Relaxed point defects in SbK2AgS3 (P213)

Each is one defect in a periodic cell, named by the atoms that it adds and removes. Nearby atoms may have rearranged, and its site needn't be the most stable one. Unless it was free, the lattice is the bulk crystal's, which may come from another functional.

One S vacancy (Ag8K16S23Sb8, charge +2), loosely relaxed in r2SCAN+rVV10:
55
Lattice="9.171 9.171 0 9.171 0 -9.171 0 9.171 -9.171" pbc="T T T"
K 9.769 9.68 -17.859
Sb 15.703 16.333 -16.518
S 14.984 14.05 -15.962
Sb 11.857 11.874 -15.69
S 6.927 8.056 -14.26
K 17.76 14.306 -14.319
Ag 13.767 13.68 -13.856
Ag 9.031 8.596 -13.363
S 11.614 14.924 -13.449
K 13.3 8.583 -13.181
K 13.133 17.792 -13.206
S 14.109 11.603 -12.534
K 11.03 12.057 -11.884
Sb 7.141 11.085 -11.847
Sb 16.385 11.099 -11.803
S 10.579 8.961 -11.632
S 8.009 13.308 -11.36
S 8.024 4.189 -11.299
Sb 11.147 6.617 -11.159
Sb 11.082 15.682 -11.182
K 7.277 7.311 -10.866
S 4.164 6.971 -10.371
S 13.401 6.974 -10.356
K 5.167 13.181 -9.769
K 14.344 13.159 -9.7
S 6.678 10.315 -9.577
S 15.934 10.345 -9.529
Ag 9.105 4.682 -9.151
Ag 4.53 9.098 -9.163
Ag 13.757 9.16 -9.169
Ag 9.168 13.754 -9.189
S 11.349 12.586 -8.819
S 11.276 3.461 -8.678
K 9.707 9.803 -8.644
S 8.832 15.899 -7.959
S 8.822 6.807 -7.94
K 2.845 6.295 -7.406
K 11.983 6.465 -7.398
Sb 6.546 7.213 -7.183
S 12.5 9.528 -7.043
S 3.444 9.7 -7.006
S 5.86 4.931 -6.7
Sb 11.811 11.811 -6.564
K 6.175 1.769 -6.363
K 6.499 10.96 -6.387
S 9.554 11.37 -5.797
K 8.616 5.264 -5.096
S 7.051 8.029 -4.959
Ag 4.559 4.602 -4.593
Ag 9.218 9.221 -4.594
S 2.409 5.842 -4.252
S 4.875 2.443 -3.37
K 1.76 2.846 -2.862
S 10.384 8.8 -2.44
K 7.388 7.354 -1.803

One S vacancy (Ag8K16S23Sb8, charge -2), relaxed in r2SCAN+rVV10:
55
Lattice="9.171 9.171 0 9.171 0 -9.171 0 9.171 -9.171" pbc="T T T"
K 9.749 9.581 -17.773
Sb 15.759 16.401 -16.419
S 14.971 14.148 -15.858
Sb 11.488 11.574 -15.536
Ag 9.089 10.858 -14.369
S 7.26 8.257 -14.344
K 17.755 14.429 -14.281
Ag 13.287 13.31 -14.143
S 11.525 15.01 -13.439
K 13.347 17.692 -13.223
K 13.269 8.538 -13.144
S 14.071 11.584 -12.412
Sb 7.384 11.071 -12.238
Sb 16.379 11.18 -11.759
K 10.988 12.052 -11.812
S 10.455 8.88 -11.683
S 8.017 13.307 -11.366
S 7.958 4.285 -11.288
Sb 11.098 6.637 -11.158
Sb 11.119 15.764 -11.158
K 7.433 7.707 -10.955
S 13.417 6.854 -10.363
S 4.207 7.043 -10.376
K 5.3 12.782 -9.653
K 14.352 13.268 -9.708
S 15.957 10.338 -9.505
Ag 9.229 4.571 -9.145
Ag 13.858 8.972 -9.081
Ag 9.014 13.502 -9.114
Ag 4.565 9.148 -9.043
S 6.815 10.067 -8.913
S 11.348 12.583 -8.751
S 11.27 3.231 -8.684
K 9.753 9.745 -8.628
S 8.819 15.78 -8.064
S 8.857 6.749 -7.972
K 12.008 6.216 -7.454
K 2.828 6.303 -7.382
Sb 6.578 7.326 -7.29
S 12.469 9.428 -7.008
S 3.253 9.382 -6.873
S 5.811 4.946 -6.757
K 6.092 1.828 -6.49
Sb 11.821 11.745 -6.509
K 6.258 10.962 -6.136
S 9.553 11.399 -5.724
K 8.548 5.086 -5.179
S 7.072 7.962 -4.956
Ag 4.566 4.565 -4.642
Ag 9.172 9.21 -4.554
S 2.407 5.755 -4.227
S 5.001 2.374 -3.515
K 1.847 2.865 -2.759
S 10.47 8.901 -2.438
K 7.422 7.273 -1.813

One S vacancy (Ag8K16S23Sb8, charge +1, atomic moments summing to 0.5 μB), loosely relaxed in r2SCAN+rVV10:
55
Lattice="9.171 9.171 0 9.171 0 -9.171 0 9.171 -9.171" pbc="T T T"
K 9.785 9.716 -17.845
Sb 15.754 16.369 -16.506
S 15.017 14.118 -15.967
Sb 11.692 11.775 -15.656
K 17.749 14.309 -14.321
S 6.957 8.081 -14.237
Ag 13.738 13.653 -13.896
Ag 9.074 8.618 -13.364
S 11.624 14.945 -13.449
K 13.295 8.581 -13.201
K 13.153 17.78 -13.202
S 14.114 11.601 -12.528
K 11.016 12.066 -11.924
Sb 7.152 11.108 -11.848
Sb 16.392 11.133 -11.801
S 10.601 8.967 -11.607
S 8 13.342 -11.355
S 7.988 4.231 -11.317
Sb 11.1 15.696 -11.18
Sb 11.166 6.62 -11.137
K 7.285 7.326 -10.862
S 4.169 6.994 -10.354
S 13.435 6.978 -10.372
K 5.141 13.157 -9.735
K 14.338 13.187 -9.715
S 6.7 10.327 -9.587
S 15.933 10.373 -9.523
Ag 9.162 4.633 -9.165
Ag 13.771 9.154 -9.157
Ag 9.176 13.776 -9.19
Ag 4.525 9.153 -9.147
S 11.349 12.575 -8.828
S 11.297 3.401 -8.736
K 9.696 9.788 -8.632
S 8.833 6.784 -7.957
S 8.884 15.923 -7.95
K 2.855 6.331 -7.393
K 12.017 6.376 -7.419
Sb 6.563 7.209 -7.197
S 12.489 9.51 -7.037
S 3.353 9.561 -6.971
S 5.86 4.925 -6.701
Sb 11.79 11.799 -6.569
K 6.191 1.77 -6.363
K 6.352 10.956 -6.39
S 9.519 11.372 -5.819
K 8.644 5.219 -5.135
S 7.062 8.002 -4.959
Ag 4.552 4.601 -4.598
Ag 9.203 9.236 -4.588
S 2.398 5.829 -4.233
S 4.875 2.445 -3.367
K 1.744 2.849 -2.827
S 10.393 8.813 -2.447
K 7.419 7.382 -1.795

One S vacancy (Ag8K16S23Sb8, charge -1, atomic moments summing to 0.5 μB), loosely relaxed in r2SCAN+rVV10:
55
Lattice="9.171 9.171 0 9.171 0 -9.171 0 9.171 -9.171" pbc="T T T"
K 9.816 9.646 -17.802
Sb 15.78 16.43 -16.392
S 14.955 14.178 -15.888
Sb 11.428 11.493 -15.45
S 7.28 8.233 -14.25
K 17.758 14.385 -14.313
Ag 13.285 13.256 -14.173
Ag 9.249 10.119 -14.046
S 11.525 14.964 -13.402
K 13.242 8.539 -13.169
K 13.33 17.676 -13.223
S 14.123 11.503 -12.491
Sb 7.225 11.1 -11.864
S 10.337 8.901 -11.77
Sb 16.399 11.123 -11.764
K 10.994 12.047 -11.825
S 7.962 4.249 -11.336
S 7.938 13.381 -11.341
Sb 11.07 6.652 -11.164
Sb 11.133 15.768 -11.141
K 7.431 7.464 -10.999
S 4.242 7.014 -10.364
S 13.356 6.988 -10.352
K 5.08 13.095 -9.67
K 14.355 13.196 -9.743
S 6.791 10.362 -9.461
S 15.985 10.371 -9.469
Ag 9.222 4.604 -9.22
Ag 9.172 13.66 -9.2
Ag 13.854 9.091 -9.07
Ag 4.66 9.156 -9.083
S 11.382 12.552 -8.78
K 9.778 9.733 -8.681
S 11.251 3.337 -8.593
S 8.823 6.77 -7.995
S 8.84 15.859 -8.042
K 2.822 6.312 -7.384
K 11.968 6.287 -7.398
Sb 6.571 7.23 -7.194
S 12.499 9.479 -6.976
S 3.418 9.409 -6.927
S 5.817 4.931 -6.741
Sb 11.775 11.76 -6.505
K 6.236 1.816 -6.387
K 6.271 10.947 -6.357
S 9.479 11.361 -5.829
K 8.629 5.011 -5.213
S 7.081 7.903 -4.912
Ag 4.557 4.554 -4.624
Ag 9.152 9.249 -4.539
S 2.411 5.755 -4.208
S 4.923 2.396 -3.409
K 1.794 2.872 -2.713
S 10.485 8.895 -2.45
K 7.399 7.36 -1.772

One Ag vacancy (Ag7K16S24Sb8, charge -1), loosely relaxed in r2SCAN+rVV10:
55
Lattice="9.171 9.171 0 9.171 0 -9.171 0 9.171 -9.171" pbc="T T T"
K 9.738 9.743 -17.763
Sb 15.725 16.355 -16.41
S 14.892 14.178 -15.912
Sb 11.819 11.813 -15.716
S 9.541 11.354 -14.965
K 17.69 14.306 -14.305
S 7.049 7.992 -14.134
Ag 9.176 9.212 -13.729
S 11.562 14.92 -13.369
K 13.21 8.609 -13.182
K 13.217 17.682 -13.198
S 14.159 11.575 -12.613
K 11.02 12.019 -12.037
Sb 7.183 11.126 -11.803
Sb 16.347 11.104 -11.802
S 10.404 8.845 -11.581
S 7.994 4.208 -11.307
S 7.963 13.387 -11.33
Sb 11.118 6.556 -11.155
Sb 11.095 15.72 -11.175
K 7.379 7.372 -10.963
S 4.201 7.016 -10.353
S 13.388 6.997 -10.386
K 14.319 13.207 -9.824
K 5.171 13.205 -9.716
S 6.732 10.367 -9.531
S 15.901 10.388 -9.496
Ag 9.213 4.576 -9.175
Ag 9.247 13.796 -9.219
Ag 4.584 9.143 -9.121
Ag 13.797 9.104 -9.094
S 11.362 12.498 -8.865
S 11.367 3.356 -8.835
K 9.722 9.729 -8.607
S 8.843 6.731 -7.96
S 8.862 15.902 -7.942
K 2.823 6.338 -7.437
K 12.005 6.315 -7.334
Sb 6.568 7.2 -7.225
S 3.361 9.521 -6.979
S 12.506 9.499 -6.98
S 5.784 4.934 -6.753
Sb 11.801 11.791 -6.577
K 6.352 1.745 -6.347
K 6.325 11.02 -6.339
S 9.525 11.356 -5.821
K 8.609 5.152 -5.14
S 7.024 7.962 -4.957
Ag 4.539 4.549 -4.609
Ag 9.132 9.24 -4.527
S 2.395 5.809 -4.265
S 4.899 2.409 -3.36
K 1.734 2.834 -2.83
S 10.415 8.87 -2.418
K 7.431 7.423 -1.741

One Sb vacancy (Ag8K16S24Sb7, charge -3), relaxed in r2SCAN+rVV10:
55
Lattice="9.171 9.171 0 9.171 0 -9.171 0 9.171 -9.171" pbc="T T T"
K 10.237 10.169 -17.309
Sb 15.735 16.37 -16.323
S 14.976 14.095 -15.913
S 9.105 11.406 -14.7
K 17.79 14.294 -14.313
S 6.975 7.854 -14.031
Ag 9.155 9.191 -13.683
Ag 13.812 13.864 -13.694
S 11.579 15.01 -13.46
K 13.149 8.578 -13.175
K 13.194 17.8 -13.207
S 14.063 11.642 -12.541
K 10.918 11.947 -12.27
Sb 7.315 11.152 -11.892
Sb 16.346 11.188 -11.818
S 10.434 8.811 -11.571
S 7.895 4.277 -11.346
S 7.986 13.459 -11.348
Sb 11.174 15.703 -11.162
Sb 11.15 6.461 -11.018
K 7.472 7.446 -10.873
S 4.295 6.94 -10.502
S 13.469 6.991 -10.386
K 5.169 13.143 -9.786
K 14.318 13.187 -9.71
S 6.734 10.407 -9.557
S 15.934 10.39 -9.546
S 11.445 3.638 -9.228
Ag 9.218 4.599 -9.153
Ag 4.625 9.115 -9.189
Ag 9.189 13.796 -9.188
Ag 13.791 9.129 -9.141
S 11.297 12.444 -8.913
K 9.661 9.676 -8.651
S 8.806 6.741 -7.948
S 8.84 15.945 -7.929
K 11.935 6.092 -7.43
K 2.766 6.253 -7.404
Sb 6.46 7.354 -7.185
S 12.452 9.447 -7.041
S 3.717 9.056 -6.924
S 5.686 5.053 -6.771
Sb 11.749 11.743 -6.619
K 6.277 1.775 -6.417
K 6.093 10.948 -6.416
S 9.475 11.29 -5.858
K 8.551 5.155 -5.227
S 7.023 7.995 -4.876
Ag 4.554 4.567 -4.609
Ag 9.182 9.185 -4.5
S 2.384 5.71 -4.156
S 5.013 2.399 -3.477
K 1.767 2.781 -2.885
S 10.435 8.832 -2.347
K 7.476 7.467 -1.702

One Sb vacancy (Ag8K16S24Sb7, charge -2, atomic moments summing to 0.7 μB), loosely relaxed in r2SCAN+rVV10:
55
Lattice="9.171 9.171 0 9.171 0 -9.171 0 9.171 -9.171" pbc="T T T"
K 10.128 10.047 -17.397
Sb 15.73 16.388 -16.332
S 14.968 14.109 -15.929
S 9.203 11.369 -14.74
K 17.783 14.312 -14.321
S 6.958 7.872 -14.039
Ag 13.747 13.809 -13.756
Ag 9.108 9.217 -13.647
S 11.556 14.999 -13.468
K 13.151 8.6 -13.2
K 13.178 17.789 -13.199
S 14.073 11.631 -12.555
K 10.924 11.96 -12.225
Sb 7.295 11.177 -11.883
Sb 16.356 11.175 -11.822
S 10.423 8.789 -11.573
S 7.925 4.26 -11.352
S 7.968 13.471 -11.339
Sb 11.158 15.699 -11.17
Sb 11.173 6.482 -11.055
K 7.448 7.425 -10.91
S 4.287 6.899 -10.504
S 13.473 7.004 -10.396
K 5.126 13.151 -9.765
K 14.328 13.156 -9.716
S 6.734 10.42 -9.577
S 15.967 10.387 -9.543
Ag 9.22 4.647 -9.172
Ag 4.693 9.047 -9.232
Ag 9.192 13.828 -9.188
S 11.382 3.61 -9.105
Ag 13.823 9.136 -9.134
S 11.296 12.471 -8.907
K 9.668 9.693 -8.642
S 8.74 6.743 -7.958
S 8.845 15.971 -7.925
K 11.949 6.16 -7.421
K 2.78 6.272 -7.421
Sb 6.443 7.326 -7.136
S 3.764 9.123 -6.993
S 12.471 9.45 -7.041
S 5.683 5.03 -6.758
Sb 11.743 11.738 -6.622
K 6.312 1.761 -6.387
K 6.18 10.978 -6.404
S 9.477 11.294 -5.832
K 8.567 5.109 -5.226
S 7.037 7.983 -4.859
Ag 4.555 4.558 -4.591
Ag 9.194 9.195 -4.463
S 2.393 5.73 -4.185
S 4.987 2.399 -3.449
K 1.767 2.81 -2.842
S 10.441 8.841 -2.316
K 7.474 7.461 -1.696

One interstitial S atom (Ag8K16S25Sb8, charge -2), loosely relaxed in r2SCAN+rVV10:
57
Lattice="9.171 9.171 0 9.171 0 -9.171 0 9.171 -9.171" pbc="T T T"
K 9.793 9.855 -17.837
Sb 15.962 16.326 -16.421
S 9.277 7.388 -16.202
Sb 11.808 11.862 -15.736
S 14.756 14.249 -15.592
S 9.595 11.305 -14.951
K 17.706 14.34 -14.237
Ag 9.305 8.81 -14.094
S 6.828 7.997 -13.943
Ag 13.671 13.876 -13.442
K 13.097 8.624 -13.256
S 11.388 14.917 -13.268
K 13.079 17.619 -13.229
S 13.971 11.595 -12.429
Sb 7.089 10.947 -11.967
K 10.789 11.964 -12.016
Sb 16.277 11.148 -11.813
S 7.846 13.191 -11.822
S 10.292 8.803 -11.734
S 7.926 4.229 -11.325
Sb 11.099 6.585 -11.159
K 7.349 7.437 -10.993
Sb 10.936 15.758 -11.032
S 4.098 6.956 -10.362
S 13.359 6.998 -10.404
K 5.061 13.103 -9.902
K 14.385 13.203 -9.684
S 6.732 10.389 -9.559
S 15.962 10.361 -9.544
Ag 9.226 4.702 -9.245
Ag 4.623 9.121 -9.245
S 7.358 14.725 -9.065
S 11.326 3.433 -8.858
Ag 14.033 8.889 -8.905
S 11.477 12.516 -8.852
Ag 9.472 13.751 -8.874
K 9.735 9.809 -8.726
S 8.845 6.831 -8.011
K 12.035 6.326 -7.376
K 2.93 6.385 -7.319
Sb 6.536 7.206 -7.326
S 3.478 9.622 -7.055
S 12.48 9.461 -7.008
S 5.823 4.93 -6.721
K 6.328 11.179 -6.466
Sb 11.836 11.748 -6.544
K 6.415 1.599 -6.315
S 9.525 11.376 -5.858
K 8.629 5.118 -5.359
S 6.962 8.122 -5.131
Ag 9.165 9.23 -4.635
Ag 4.671 4.479 -4.539
S 2.469 5.692 -4.191
S 4.752 2.234 -3.441
K 1.715 2.83 -2.827
S 10.3 8.88 -2.452
K 7.264 7.463 -2.115

One interstitial S atom (Ag8K16S25Sb8, charge -1, atomic moments summing to 0.7 μB), loosely relaxed in r2SCAN+rVV10:
57
Lattice="9.171 9.171 0 9.171 0 -9.171 0 9.171 -9.171" pbc="T T T"
K 9.724 9.866 -17.92
Sb 15.857 16.412 -16.27
S 9.104 7.634 -15.976
Sb 11.812 11.779 -15.764
S 14.914 14.174 -15.75
S 9.564 11.312 -14.982
K 17.703 14.306 -14.236
Ag 9.054 8.948 -13.865
S 6.708 7.931 -13.775
Ag 13.725 13.898 -13.618
S 11.479 14.955 -13.412
K 13.078 8.621 -13.277
K 13.022 17.791 -13.1
S 14.07 11.619 -12.572
K 10.943 11.924 -12.111
Sb 7.171 10.984 -11.918
Sb 16.316 11.138 -11.801
S 10.301 8.807 -11.64
S 8.069 13.184 -11.552
S 7.98 4.196 -11.299
Sb 11.08 6.553 -11.169
Sb 10.95 15.697 -11.155
K 7.348 7.359 -10.884
S 4.054 6.975 -10.351
S 13.342 7.027 -10.412
K 14.336 13.226 -9.775
K 5.394 13.315 -9.714
S 6.757 10.354 -9.569
S 15.854 10.393 -9.533
Ag 9.316 4.589 -9.22
Ag 4.609 9.145 -9.234
Ag 9.395 13.41 -9.147
Ag 13.803 9.058 -9.038
S 11.473 12.277 -8.962
S 7.9 15.233 -8.997
S 11.468 3.381 -8.889
K 9.729 9.648 -8.621
S 8.86 6.687 -7.968
K 2.712 6.303 -7.438
K 12.063 6.299 -7.384
Sb 6.535 7.128 -7.366
S 3.389 9.512 -7.075
S 12.516 9.443 -6.925
S 5.737 4.9 -6.761
Sb 11.816 11.735 -6.603
K 6.31 11.044 -6.434
K 6.371 1.635 -6.298
S 9.526 11.365 -5.863
K 8.559 5.121 -5.236
S 6.931 8.087 -5.186
Ag 9.138 9.195 -4.693
Ag 4.581 4.531 -4.581
S 2.416 5.757 -4.246
S 4.861 2.417 -3.32
K 1.758 2.817 -2.85
S 10.22 8.811 -2.484
K 7.145 7.59 -2.191

One interstitial K atom (Ag8K17S24Sb8, charge +1), relaxed in r2SCAN+rVV10:
57
Lattice="9.171 9.171 0 9.171 0 -9.171 0 9.171 -9.171" pbc="T T T"
K 9.526 9.758 -17.652
Sb 15.702 16.397 -16.365
S 14.913 14.146 -15.858
Sb 11.804 11.787 -15.734
S 9.564 11.336 -14.91
K 17.712 14.368 -14.311
S 7.016 8.008 -14.109
Ag 9.184 9.17 -13.718
Ag 13.746 13.781 -13.69
S 11.572 14.965 -13.342
K 13.16 17.696 -13.33
K 13.16 8.634 -13.206
S 14.042 11.603 -12.51
K 10.927 11.992 -11.946
Sb 7.131 11.124 -11.753
Sb 16.304 11.156 -11.759
S 10.362 8.869 -11.537
S 7.875 4.275 -11.32
S 7.958 13.357 -11.276
Sb 11.105 6.599 -11.12
Sb 11.115 15.761 -11.094
K 7.429 7.419 -10.934
S 4.239 7.089 -10.413
S 13.371 7.07 -10.388
K 3.468 10.249 -10.218
K 14.294 13.255 -9.704
K 5.208 13.377 -9.711
S 6.63 10.443 -9.462
S 15.825 10.418 -9.496
Ag 9.111 4.626 -9.207
Ag 13.67 9.219 -9.155
Ag 9.142 13.73 -9.107
S 11.298 3.434 -8.827
S 11.33 12.553 -8.831
K 9.647 9.764 -8.585
Ag 5.172 8.554 -8.52
S 8.793 15.9 -7.945
S 8.914 6.702 -7.839
K 2.775 6.303 -7.385
K 12.009 6.348 -7.375
S 3.276 9.482 -7.052
Sb 6.688 7.057 -7.014
S 12.447 9.518 -7.013
S 5.83 4.844 -6.636
Sb 11.766 11.802 -6.564
K 6.321 1.744 -6.314
K 6.318 10.978 -6.269
S 9.467 11.396 -5.834
K 8.656 5.077 -5.03
S 7.054 7.913 -4.802
Ag 9.137 9.282 -4.597
Ag 4.464 4.648 -4.548
S 2.35 5.897 -4.253
S 4.863 2.454 -3.39
K 1.543 3.039 -2.989
S 10.299 8.856 -2.4
K 7.382 7.406 -1.697

One interstitial Ag atom (Ag9K16S24Sb8, charge +1), loosely relaxed in r2SCAN+rVV10:
57
Lattice="9.171 9.171 0 9.171 0 -9.171 0 9.171 -9.171" pbc="T T T"
K 9.6 9.688 -17.688
Sb 15.696 16.396 -16.383
Sb 11.813 11.766 -15.797
S 14.867 14.171 -15.808
S 9.566 11.364 -14.977
K 17.714 14.343 -14.347
S 7.084 8.028 -14.148
Ag 9.267 9.18 -13.788
Ag 13.71 13.82 -13.618
S 11.536 15.022 -13.34
K 13.265 17.698 -13.258
K 13.239 8.599 -13.162
S 14.034 11.607 -12.526
K 10.91 12.002 -11.982
Sb 16.307 11.15 -11.796
Sb 7.095 11.103 -11.743
S 10.38 8.868 -11.579
S 7.849 4.266 -11.333
S 7.933 13.34 -11.315
Sb 11.094 6.585 -11.157
Sb 11.131 15.82 -11.086
K 7.432 7.399 -10.943
S 4.268 6.941 -10.357
S 13.354 7.015 -10.369
Ag 3.302 10.515 -10.424
K 14.316 13.162 -9.648
K 5.232 13.314 -9.638
S 15.859 10.36 -9.537
S 6.73 10.38 -9.443
Ag 9.248 4.524 -9.261
Ag 13.698 9.165 -9.149
Ag 9.139 13.662 -9.144
S 11.371 3.214 -8.98
S 11.324 12.506 -8.856
Ag 4.842 8.85 -8.837
K 9.726 9.664 -8.577
S 8.825 6.618 -7.959
S 8.769 15.846 -7.998
K 2.781 6.284 -7.396
K 11.959 6.344 -7.385
Sb 6.604 7.145 -7.126
S 3.312 9.446 -6.961
S 12.519 9.519 -6.98
S 5.745 4.93 -6.602
Sb 11.755 11.79 -6.573
K 6.337 1.783 -6.336
K 6.328 10.968 -6.286
S 9.468 11.342 -5.865
K 8.604 5.113 -5.094
S 7.127 7.997 -4.906
Ag 4.446 4.498 -4.499
Ag 9.246 9.265 -4.445
S 2.367 5.901 -4.282
S 4.744 2.397 -3.167
K 1.483 3.087 -3.066
S 10.591 9.022 -2.344
K 7.375 7.388 -1.756

One interstitial Sb atom (Ag8K16S24Sb9, charge +3), relaxed in r2SCAN+rVV10:
57
Lattice="9.171 9.171 0 9.171 0 -9.171 0 9.171 -9.171" pbc="T T T"
K 9.767 9.626 -17.882
Sb 15.829 16.562 -16.474
S 14.568 14.31 -16.147
Sb 11.839 11.672 -15.558
S 9.529 11.243 -15.109
K 17.847 14.235 -14.392
S 7.097 7.847 -14.166
Ag 9.176 9.163 -13.771
Ag 13.774 13.658 -13.817
S 11.582 14.847 -13.469
K 13.261 8.534 -13.322
K 13.355 17.678 -13.181
S 14.048 11.576 -12.56
K 10.93 11.995 -11.984
Sb 7.246 11.041 -11.914
S 10.526 8.826 -11.702
Sb 16.284 11.199 -11.749
S 8.005 13.312 -11.455
S 7.976 4.246 -11.343
Sb 10.901 6.503 -11.279
Sb 11.091 15.699 -11.221
K 7.317 7.37 -10.967
S 4.164 6.937 -10.4
S 13.16 6.796 -10.026
K 5.304 13.046 -9.92
K 14.302 13.204 -9.728
S 6.792 10.31 -9.638
S 15.899 10.337 -9.532
Ag 4.653 9.107 -9.319
Ag 9.2 13.617 -9.307
Ag 9.211 4.549 -9.243
Ag 13.783 9.139 -9.224
S 11.378 12.532 -8.855
K 9.787 9.78 -8.812
S 11.552 3.742 -8.65
S 8.8 6.742 -8.109
S 8.786 15.752 -8.034
Sb 12.336 5.973 -7.796
K 2.815 6.311 -7.452
Sb 6.558 7.207 -7.243
S 3.391 9.531 -7.173
S 12.628 9.513 -7.031
S 5.761 4.961 -6.797
Sb 11.79 11.767 -6.592
K 6.359 10.872 -6.486
K 6.33 1.813 -6.396
S 9.493 11.249 -5.936
K 10.317 7.993 -5.796
K 8.548 4.969 -5.271
S 7.1 7.868 -4.957
Ag 4.688 4.497 -4.622
S 2.53 5.746 -4.233
Ag 8.648 9.71 -4.083
S 4.967 2.335 -3.453
K 1.844 2.805 -2.902
S 10.485 8.841 -2.543
K 7.441 7.294 -1.822

One interstitial Sb atom (Ag8K16S24Sb9, charge +2, atomic moments summing to 0.5 μB), relaxed in r2SCAN+rVV10:
57
Lattice="9.171 9.171 0 9.171 0 -9.171 0 9.171 -9.171" pbc="T T T"
K 9.762 9.703 -17.861
Sb 15.752 16.315 -16.427
S 15.02 14.018 -15.983
Sb 11.877 11.786 -15.628
S 9.584 11.297 -15.085
K 17.83 14.208 -14.438
S 7.1 7.877 -14.176
Ag 9.198 9.151 -13.859
Ag 13.824 13.745 -13.836
S 11.591 14.836 -13.426
K 13.242 8.57 -13.334
K 13.367 17.675 -13.19
S 13.997 11.595 -12.551
K 10.905 12 -11.983
Sb 7.235 11.074 -11.902
Sb 16.227 11.199 -11.757
S 10.491 8.831 -11.737
S 7.949 4.239 -11.371
Sb 10.917 6.505 -11.371
S 8.003 13.33 -11.389
Sb 11.102 15.71 -11.197
K 7.331 7.367 -11.007
S 4.19 6.953 -10.407
S 13.207 6.749 -10.207
K 5.335 13.019 -9.765
K 14.283 13.203 -9.725
S 6.828 10.273 -9.641
S 15.888 10.358 -9.525
Ag 4.662 9.113 -9.297
Ag 9.116 4.598 -9.238
Ag 13.871 8.994 -9.187
Ag 9.171 13.701 -9.215
S 11.347 12.533 -8.852
K 9.814 9.744 -8.812
S 11.484 3.761 -8.737
S 8.706 6.771 -8.071
Sb 12.146 6.095 -8.04
S 8.834 15.881 -8.033
K 2.808 6.34 -7.497
Sb 6.47 7.192 -7.194
S 3.412 9.6 -7.17
S 12.648 9.496 -7.049
S 5.754 4.909 -6.785
Sb 11.808 11.748 -6.604
K 6.399 10.878 -6.462
K 6.366 1.732 -6.369
S 9.527 11.207 -5.912
K 10.328 7.985 -5.774
K 8.526 4.977 -5.229
S 7.078 7.851 -4.914
Ag 4.607 4.449 -4.64
S 2.487 5.782 -4.37
Ag 8.632 9.7 -4.041
S 4.931 2.355 -3.377
K 1.814 2.839 -2.899
S 10.507 8.862 -2.526
K 7.457 7.307 -1.769

S in place of one K atom (Ag8K15S25Sb8, charge +1), loosely relaxed in r2SCAN+rVV10:
56
Lattice="9.171 9.171 0 9.171 0 -9.171 0 9.171 -9.171" pbc="T T T"
K 9.681 9.696 -17.816
Sb 15.779 16.403 -16.469
Sb 11.793 11.77 -15.9
S 14.913 14.183 -15.889
S 9.597 11.29 -14.988
K 17.762 14.394 -14.27
S 7.032 8.065 -14.243
Ag 9.152 9.175 -13.655
Ag 14.144 14.074 -13.52
K 13.178 8.577 -13.29
S 11.701 14.851 -13.349
K 13.258 17.793 -13.247
S 14.182 11.65 -12.641
K 10.956 11.97 -12.029
Sb 7.228 11.108 -11.76
S 6.158 6.229 -11.672
Sb 16.353 11.343 -11.744
S 10.536 8.935 -11.627
S 7.996 13.41 -11.395
Sb 11.092 6.641 -11.153
Sb 11.162 15.597 -11.162
S 7.528 4.746 -10.982
S 4.601 6.913 -10.378
S 13.376 6.993 -10.381
K 5.097 13.208 -9.771
S 15.883 10.333 -9.624
K 14.114 12.955 -9.501
S 6.831 10.597 -9.437
Ag 9.308 5.05 -9.209
Ag 9.02 13.731 -9.183
Ag 13.704 9.124 -9.145
S 11.173 3.391 -8.974
Ag 4.947 9.079 -9.047
S 11.193 12.545 -8.813
K 9.732 9.718 -8.668
S 8.879 15.872 -7.966
S 9.036 6.892 -7.588
K 12.08 6.351 -7.384
K 2.785 6.312 -7.306
S 3.345 9.461 -7.193
Sb 6.691 7.269 -7.148
S 12.536 9.561 -7.003
S 5.797 5.031 -6.709
Sb 11.76 11.823 -6.556
K 6.38 11.012 -6.358
K 6.38 1.827 -6.344
S 9.534 11.332 -5.7
K 8.617 5.088 -5.12
S 7.004 8.044 -4.855
Ag 9.248 9.095 -4.629
Ag 4.62 4.607 -4.534
S 2.387 5.717 -4.188
S 4.971 2.407 -3.392
K 1.878 2.731 -2.869
S 10.478 8.677 -2.443
K 7.36 7.34 -1.786

S in place of one K atom (Ag8K15S25Sb8, charge +3), relaxed in r2SCAN+rVV10:
56
Lattice="9.171 9.171 0 9.171 0 -9.171 0 9.171 -9.171" pbc="T T T"
Sb 15.621 16.617 -16.406
S 14.997 14.322 -16.034
Sb 11.711 11.696 -15.859
S 9.62 11.389 -14.785
K 17.758 14.377 -14.303
S 7.097 8.021 -14.167
Ag 13.698 13.797 -13.943
Ag 9.169 9.256 -13.647
S 11.609 15.149 -13.422
K 13.158 8.612 -13.194
K 13.29 17.811 -13.149
S 14.105 11.651 -12.756
K 11.031 11.916 -11.931
Sb 16.307 11.129 -11.811
Sb 7.231 11.177 -11.817
S 10.347 8.804 -11.523
S 7.969 4.197 -11.355
S 7.98 13.446 -11.333
Sb 11.068 6.516 -11.16
Sb 11.319 15.453 -11.063
K 7.434 7.42 -10.93
S 4.311 7.064 -10.355
S 13.263 7.02 -10.305
K 5.136 13.223 -9.798
K 14.406 13.24 -9.728
S 15.722 10.327 -9.621
S 6.774 10.403 -9.559
Ag 9.385 13.637 -9.336
Ag 9.136 4.659 -9.243
Ag 4.656 9.211 -9.18
Ag 13.523 9.253 -9.239
S 11.328 3.586 -8.782
S 0.715 8.415 -8.774
S 11.486 12.523 -8.781
K 9.757 9.803 -8.542
S 8.792 15.913 -8.187
S 8.797 6.776 -7.971
K 2.896 6.332 -7.371
K 11.904 6.444 -7.393
Sb 6.547 7.212 -7.179
S 3.425 9.527 -7.081
S 12.604 9.5 -6.95
S 5.791 4.966 -6.687
K 6.532 1.864 -6.474
K 6.343 11.097 -6.461
Sb 11.979 11.797 -6.502
S 9.708 11.478 -5.649
K 8.659 5.183 -5.144
Ag 8.833 9.393 -5.055
S 7.036 7.899 -4.87
Ag 4.532 4.599 -4.546
S 2.393 5.796 -4.248
S 4.972 2.433 -3.412
K 1.74 2.687 -2.662
K 7.081 7.316 -1.805
S 9.996 8.487 -1.668
